Relaxed crystal structures

Na2CeF6 (P321), relaxed in r2SCAN:
{"group": "P321", "cell": {"a": 5.916, "c": 3.707}, "sites": [["Na", "2d", "1/3", "2/3", 0.4408], ["Ce", "1a", 0, 0, 0], ["F", "3e", 0.6281, 0, 0], ["F", "3f", 0.2521, 0, 0.5]]}

NaBF4 (Cmcm), relaxed in r2SCAN:
{"group": "Cmcm", "cell": {"a": 5.266, "b": 7.993, "c": 7.159}, "sites": [["Na", "4a", 0, 0, 0], ["B", "4c", 0, 0.3692, 0.25], ["F", "8f", 0, 0.2717, 0.0893], ["F", "8g", 0.2188, 0.4716, 0.25]]}

NaBF4 (P6222), relaxed in r2SCAN:
{"group": "P6_222", "cell": {"a": 6.771, "c": 6.181}, "sites": [["Na", "3c", 0.5, 0, 0], ["B", "3d", 0.5, 0, 0.5], ["F", "12k", 0.4485, 0.1353, 0.3665]]}

NaBF4 (P3121), relaxed in r2SCAN:
{"group": "P3_121", "cell": {"a": 4.563, "c": 11.57}, "sites": [["Na", "3a", 0.4172, 0, "1/3"], ["B", "3b", 0.2694, 0, "5/6"], ["F", "6c", 0.5462, 0.5659, 0.4011], ["F", "6c", 0.234, 0.2883, 0.8286]]}

NaBF4 (Pmn21), relaxed in r2SCAN:
{"group": "Pmn2_1", "cell": {"a": 6.637, "b": 4.629, "c": 4.606}, "sites": [["Na", "2a", 0, 0.1395, 0], ["B", "2a", 0, 0.6574, 0.4967], ["F", "2a", 0, 0.3631, 0.4321], ["F", "2a", 0, 0.6903, 0.799], ["F", "4b", 0.1711, 0.7909, 0.3778]]}

NaSnF3 (R-3), relaxed in r2SCAN:
{"group": "R-3", "cell": {"a": 5.406, "c": 22.813}, "sites": [["Na", "6c", 0, 0, 0.1671], ["Sn", "6c", 0, 0, 0.393], ["F", "18f", 0.6415, 0.6651, 0.223]]}

NaSnF3 (P63mc), relaxed in r2SCAN:
{"group": "P6_3mc", "cell": {"a": 5.991, "c": 5.694}, "sites": [["Na", "2a", 0, 0, 0], ["Sn", "2b", "1/3", "2/3", 0.0387], ["F", "6c", 0.1717, 0.8283, 0.2516]]}

CsNaF2 (Cmcm), relaxed in r2SCAN:
{"group": "Cmcm", "cell": {"a": 3.87, "b": 13.18, "c": 6.468}, "sites": [["Cs", "4c", 0, 0.3734, 0.25], ["Na", "4c", 0, 0.1098, 0.25], ["F", "4a", 0, 0, 0], ["F", "4c", 0, 0.6914, 0.25]]}

NaTlF2 (Pbcm), relaxed in r2SCAN:
{"group": "Pbcm", "cell": {"a": 8.036, "b": 5.959, "c": 5.879}, "sites": [["Tl", "4d", 0.3221, 0.4682, 0.25], ["Na", "4d", 0.0884, -0.019, 0.25], ["F", "4d", 0.3649, 0.0523, 0.25], ["F", "4c", 1.0318, 0.25, 0]]}

NaBF4 (P21/m), relaxed in r2SCAN:
{"group": "P2_1/m", "cell": {"a": 4.4, "b": 4.981, "c": 6.323, "beta": 93.83}, "sites": [["Na", "2e", 0.1648, 0.25, 0.3105], ["B", "2e", 0.3859, 0.25, 0.7713], ["F", "2e", 0.2971, 0.25, 0.9768], ["F", "2e", 0.7018, 0.25, 0.7669], ["F", "4f", 0.2701, 0.0217, 0.6598]]}

NaBF4 (I-42m), relaxed in r2SCAN:
{"group": "I-42m", "cell": {"a": 4.78, "c": 6.042}, "sites": [["Na", "2a", 0, 0, 0], ["B", "2b", 0, 0, 0.5], ["F", "8i", 0.169, 0.169, 0.3657]]}

NaBF4 (Pmn21), relaxed in LDA:
{"group": "Pmn2_1", "cell": {"a": 6.512, "b": 4.495, "c": 4.481}, "sites": [["Na", "2a", 0, 0.1435, 0], ["B", "2a", 0, 0.649, 0.5053], ["F", "2a", 0, 0.3455, 0.4459], ["F", "2a", 0, 0.6863, 0.8145], ["F", "4b", 0.1733, 0.7835, 0.3813]]}
